Relaxed crystal structures

SnF4 (I4/mmm), relaxed in r2SCAN:
{"group": "I4/mmm", "cell": {"a": 4.077, "c": 7.867}, "sites": [["Sn", "2a", 0, 0, 0], ["F", "4c", 0, 0.5, 0], ["F", "4e", 0, 0, 0.2399]]}
